Relaxed point defects in Hf4Ta2C5 (C2/m)

Each is one defect in a periodic cell, named by the atoms that it adds and removes. Nearby atoms may have rearranged, and its site needn't be the most stable one. Unless it was free, the lattice is the bulk crystal's, which may come from another functional.

O in place of one C atom (C24Hf20OTa10), relaxed in r2SCAN:
55
Lattice="-7.5858 0 5.3005 -1.0729 4.8268 10.5268 2.1459 0 -21.0536" pbc="T T T"
C 0.203 0.003 -15.783
Hf 1.097 1.685 -14.469
C -0.776 1.549 -13.151
Hf -2.64 1.68 -11.813
Hf 0.181 3.136 -11.845
Ta 0.014 0 -11.724
C -4.574 1.578 -10.506
C 1.072 1.575 -10.528
C -1.738 3.257 -10.511
Hf -0.841 1.678 -9.195
Hf -3.677 3.137 -9.183
C -2.718 1.558 -7.875
C -5.537 3.269 -7.861
C 0.1 3.324 -7.891
Hf -1.765 3.147 -6.57
Ta -1.938 0.003 -6.463
Hf -4.59 1.682 -6.549
Ta -4.763 4.824 -6.447
C -0.873 1.575 -5.255
C -3.693 0 -5.241
C -3.693 3.257 -5.241
Ta 0.185 0 -4.059
Ta -5.449 0.003 -4.02
Ta -2.623 4.824 -4.035
Hf -2.796 1.682 -3.933
Hf -5.621 3.147 -3.912
Hf 0.019 3.136 -3.938
C -4.669 1.558 -2.608
C -1.85 3.269 -2.621
Hf -6.545 1.678 -1.287
Hf -0.898 1.685 -1.314
Hf -3.709 3.137 -1.299
Ta -6.648 4.765 -1.091
C -0.004 0.003 0
C -2.812 1.578 0.024
C -0.003 3.238 0.013
C -5.649 3.257 0.028
C -2.813 4.823 0.022
Ta -4.567 4.825 1.245
Hf -4.747 1.68 1.33
Hf -1.941 3.169 1.299
O -0.973 1.642 2.635
C -6.61 1.549 2.669
C -3.774 3.256 2.654
Hf -2.867 1.691 3.977
Hf -5.666 3.146 3.972
C -4.766 1.582 5.286
C -1.943 3.238 5.258
Hf -6.665 1.691 6.594
Hf -3.866 3.146 6.599
C -5.758 3.256 7.917
Hf -7.591 3.169 9.272
Ta -4.965 4.825 9.327
C -6.719 4.823 10.549
Ta -2.884 4.765 11.662
